Relaxed structures: Pnma Sb2Se3(100) on Pa-3 RuS2(100)

2 cells of Sb2Se3(100) on 3 of RuS2(100), with [010] along [011]; the film is strained by +2.4% and −0.5% in the plane and −0.5% along its normal. The learned potential PET-MAD placed the film on the substrate, for up to three pairs of terminations. DFT then relaxed up to 6 Å on each side of the interface, with the rest of the substrate held and the rest of the film rigid, and the same atoms of each slab alone.

The interface (48 Ru, 96 S, 32 Sb and 48 Se atoms), relaxed in r2SCAN+rVV10:
224
Lattice="5.6178 5.6178 0 -11.2356 5.6178 0 0 0 60.48" pbc="T T F"
S -0.63 0.564 7.423
S -2.177 3.375 7.427
S -6.248 6.182 7.423
S -0.63 6.182 7.423
S -7.795 8.993 7.427
S -2.177 8.993 7.427
Ru -0.032 2.696 8.125
Ru -8.39 5.503 8.127
Ru -2.773 5.503 8.127
Ru 2.845 5.503 8.127
Ru -5.65 8.313 8.125
Ru -0.032 8.313 8.125
S -3.439 2.099 8.63
S -4.986 4.908 8.631
S 0.631 4.908 8.631
S -9.056 7.717 8.63
S -3.439 7.717 8.63
S -4.986 10.526 8.631
S -0.623 2.156 10.195
S -7.801 4.965 10.198
S -2.183 4.965 10.198
S 3.435 4.965 10.198
S -6.241 7.774 10.195
S -0.623 7.774 10.195
Ru -2.794 2.804 10.838
Ru -5.629 5.613 10.838
Ru -0.011 5.613 10.838
Ru 5.607 5.613 10.838
Ru -8.412 8.422 10.838
Ru -2.794 8.422 10.838
S -4.977 3.44 11.477
S 0.641 3.44 11.477
S -9.066 6.249 11.479
S -3.448 6.249 11.479
S 2.17 6.249 11.479
S -4.977 9.058 11.477
S -0.629 0.629 13.021
S -2.18 3.438 13.021
S 3.438 3.438 13.021
S -6.247 6.246 13.021
S -0.629 6.247 13.021
S -2.18 9.055 13.021
Ru -5.618 2.809 13.65
Ru 0 2.809 13.65
Ru -8.427 5.618 13.65
Ru -2.809 5.618 13.65
Ru 2.809 5.618 13.65
Ru -5.618 8.427 13.65
S -3.438 2.18 14.279
S 2.18 2.18 14.279
S -4.989 4.989 14.279
S 0.629 4.989 14.279
S -3.438 7.798 14.279
S -4.989 10.607 14.279
S -0.629 2.18 15.83
S -7.798 4.989 15.83
S -2.18 4.989 15.83
S 3.438 4.989 15.83
S -6.247 7.798 15.83
S -0.629 7.798 15.83
Ru 0 0 16.459
Ru -2.809 2.809 16.459
Ru 2.809 2.809 16.459
Ru -5.618 5.618 16.459
Ru 0 5.618 16.459
Ru -2.809 8.427 16.459
S -4.989 3.438 17.088
S 0.629 3.438 17.088
S -9.055 6.247 17.088
S -3.438 6.246 17.088
S 2.18 6.246 17.088
S -4.989 9.055 17.088
S -0.629 0.629 18.639
S -2.18 3.438 18.639
S 3.438 3.438 18.639
S -6.247 6.246 18.639
S -0.629 6.247 18.639
S -2.18 9.055 18.639
Ru -5.618 2.809 19.268
Ru 0 2.809 19.268
Ru -8.427 5.618 19.268
Ru -2.809 5.618 19.268
Ru 2.809 5.618 19.268
Ru -5.618 8.427 19.268
S -3.438 2.18 19.897
S 2.18 2.18 19.897
S -4.989 4.989 19.897
S 0.629 4.989 19.897
S -3.438 7.798 19.897
S -4.989 10.607 19.897
S -0.629 2.18 21.448
S -7.798 4.989 21.448
S -2.18 4.989 21.448
S 3.438 4.989 21.448
S -6.247 7.798 21.448
S -0.629 7.798 21.448
Ru 0 0 22.077
Ru -2.809 2.809 22.077
Ru 2.809 2.809 22.077
Ru -5.618 5.618 22.077
Ru 0 5.618 22.077
Ru -2.809 8.427 22.077
S -4.989 3.438 22.705
S 0.629 3.438 22.705
S -9.055 6.247 22.705
S -3.438 6.246 22.705
S 2.18 6.246 22.705
S -4.989 9.055 22.705
S -6.256 6.254 24.242
S -2.17 9.062 24.236
S -0.634 0.634 24.251
S -2.177 3.444 24.259
S 3.437 3.44 24.254
S -0.629 6.249 24.253
Ru -0.001 2.815 24.901
Ru -8.425 5.617 24.86
Ru -2.805 5.623 24.9
Ru 2.809 5.614 24.89
Ru -5.626 8.428 24.874
Ru 0.003 8.422 24.878
S -3.439 2.183 25.511
S -4.98 4.985 25.522
S 0.628 4.986 25.521
S -9.053 7.793 25.526
S -3.443 7.796 25.51
S -4.993 10.612 25.493
S -7.79 4.948 27.033
S -0.668 2.14 27.093
S 3.474 4.938 27.098
S -2.189 4.979 27.144
S -6.253 7.763 27.078
S -0.625 7.766 27.082
Ru -5.589 5.553 27.584
Ru -2.839 8.356 27.569
Ru -5.585 11.188 27.636
Ru -2.846 2.766 27.677
Ru 0.045 5.573 27.706
Ru -8.433 8.366 27.698
S -9.04 6.196 28.248
S 2.169 6.262 28.219
S -4.937 9.048 28.209
S -5.048 3.446 28.301
S 0.652 3.44 28.257
S -3.476 6.262 28.299
Se -0.298 0.441 30.136
Se -2.605 3.181 30.17
Se -0.263 5.972 30.215
Se -8.055 8.788 30.216
Sb -0.088 3.354 30.835
Sb 2.658 6.097 30.8
Sb -5.49 9.105 31.101
Sb -7.799 5.953 31.155
Se -5.263 6.207 32.044
Se -2.492 8.942 32.02
Sb -5.034 3.085 33.078
Sb -2.191 5.879 33.117
Se -8.785 6.803 33.352
Se -6.066 9.719 33.564
Se -2.459 3.357 33.934
Se 0.296 6.194 33.974
Sb -3.36 9.766 34.386
Sb -6.067 6.932 34.479
Se -6.106 4.167 35.168
Se -3.335 6.977 35.196
Se -0.494 1.476 36.071
Se 2.315 4.285 36.071
Sb -0.367 4.172 36.874
Sb 2.442 6.981 36.874
Se -8.194 6.372 37.063
Se -5.385 9.181 37.063
Se -3.164 4.145 37.932
Se -0.356 6.954 37.932
Sb -10.592 5.955 38.189
Sb -7.783 8.764 38.189
Sb -6.255 4.44 38.981
Sb -3.446 7.249 38.981
Se 0.379 3.422 39.239
Se 3.188 6.23 39.239
Se -5.825 6.819 40.125
Se -3.016 9.628 40.125
Sb -2.43 3.397 40.304
Sb 0.379 6.206 40.304
Se -5.107 3.289 41.096
Se -2.299 6.098 41.096
Se -10.722 6.101 42.035
Se -7.913 8.909 42.035
Sb -8.051 6.211 42.842
Sb -5.242 9.02 42.842
Se -0.221 4.018 43.024
Se 2.588 6.827 43.024
Se -5.249 6.238 43.902
Se -2.44 9.047 43.902
Sb -0.634 1.626 44.148
Sb 2.175 4.434 44.148
Sb -4.969 3.142 44.947
Sb -2.16 5.95 44.947
Se -8.792 6.958 45.209
Se -5.983 9.767 45.209
Se -2.583 3.565 46.08
Se 0.226 6.373 46.08
Sb -5.996 6.977 46.27
Sb -3.188 9.786 46.27
Se -6.117 4.285 47.061
Se -3.308 7.094 47.061
Se -0.494 1.476 48
Se 2.315 4.285 48
Sb -0.403 4.175 48.822
Sb 2.406 6.983 48.822
Se -8.182 6.357 49.058
Se -5.373 9.166 49.058
Se -3.151 4.136 49.86
Se -0.342 6.945 49.86
Sb -10.636 5.994 50.129
Sb -7.827 8.803 50.129
Se 0.399 3.397 51.149
Sb -6.417 4.591 51.08
Se 3.208 6.206 51.149
Sb -3.608 7.4 51.08
Sb -2.478 3.455 52.238
Sb 0.33 6.264 52.238
Se -5.896 6.879 52.31
Se -3.087 9.688 52.31
Se -5.109 3.285 53.088
Se -2.3 6.094 53.088

The strained slab of Pnma Sb2Se3(100) alone (32 Sb and 48 Se atoms), relaxed in r2SCAN+rVV10:
80
Lattice="5.6178 5.6178 0 -11.2356 5.6178 0 0 0 38.4" pbc="T T F"
Se 0.655 0.786 7.734
Se 3.465 3.596 7.735
Se -2.922 1.556 8.496
Se -0.113 4.365 8.497
Sb -7.946 6.577 8.56
Sb -5.136 9.385 8.56
Se -5.082 6.525 9.638
Se -2.272 9.334 9.637
Sb -0.644 2.087 9.742
Sb 2.165 4.896 9.742
Sb -4.852 3.486 10.644
Sb -2.043 6.296 10.645
Se -8.602 7.236 10.948
Se -5.793 10.045 10.947
Se -2.406 3.85 11.713
Se 0.403 6.659 11.714
Sb -8.655 4.471 11.985
Sb -5.846 7.28 11.986
Se -5.922 4.558 12.789
Se -3.114 7.367 12.789
Se -0.338 1.796 13.683
Se 2.471 4.605 13.683
Sb -3.019 1.683 14.486
Sb -0.211 4.492 14.486
Se -8.038 6.693 14.675
Se -5.229 9.502 14.675
Se -3.008 4.465 15.543
Se -0.199 7.274 15.543
Sb -10.436 6.275 15.8
Sb -7.627 9.084 15.8
Sb -6.099 4.761 16.593
Sb -3.29 7.569 16.593
Se 0.536 3.742 16.851
Se 3.345 6.551 16.851
Se -8.477 4.331 17.736
Se -5.668 7.14 17.736
Sb -2.274 3.718 17.916
Sb 0.535 6.527 17.916
Se -4.951 3.609 18.707
Se -2.142 6.418 18.707
Se 0.67 0.803 19.647
Se 3.479 3.612 19.647
Sb -7.894 6.531 20.453
Sb -5.085 9.34 20.453
Se -2.874 1.529 20.636
Se -0.065 4.338 20.636
Se -5.092 6.558 21.514
Se -2.284 9.367 21.514
Sb -0.477 1.946 21.759
Sb 2.332 4.755 21.759
Sb -4.813 3.462 22.559
Sb -2.004 6.271 22.559
Se -8.636 7.278 22.821
Se -5.827 10.087 22.821
Se -2.426 3.885 23.692
Se 0.383 6.694 23.692
Sb -8.649 4.488 23.882
Sb -5.84 7.297 23.882
Se -5.961 4.606 24.673
Se -3.152 7.415 24.673
Se -0.338 1.796 25.611
Se 2.471 4.605 25.611
Sb -3.055 1.686 26.434
Sb -0.246 4.495 26.434
Se -8.025 6.678 26.67
Se -5.217 9.487 26.67
Se -2.994 4.457 27.472
Se -0.186 7.266 27.472
Sb -10.479 6.314 27.741
Sb -7.67 9.123 27.741
Sb -6.26 4.912 28.692
Sb -3.451 7.721 28.692
Se 0.556 3.717 28.761
Se 3.365 6.526 28.761
Sb -2.322 3.775 29.85
Sb 0.487 6.584 29.85
Se -8.549 4.39 29.922
Se -5.74 7.199 29.922
Se -4.952 3.605 30.7
Se -2.143 6.414 30.7
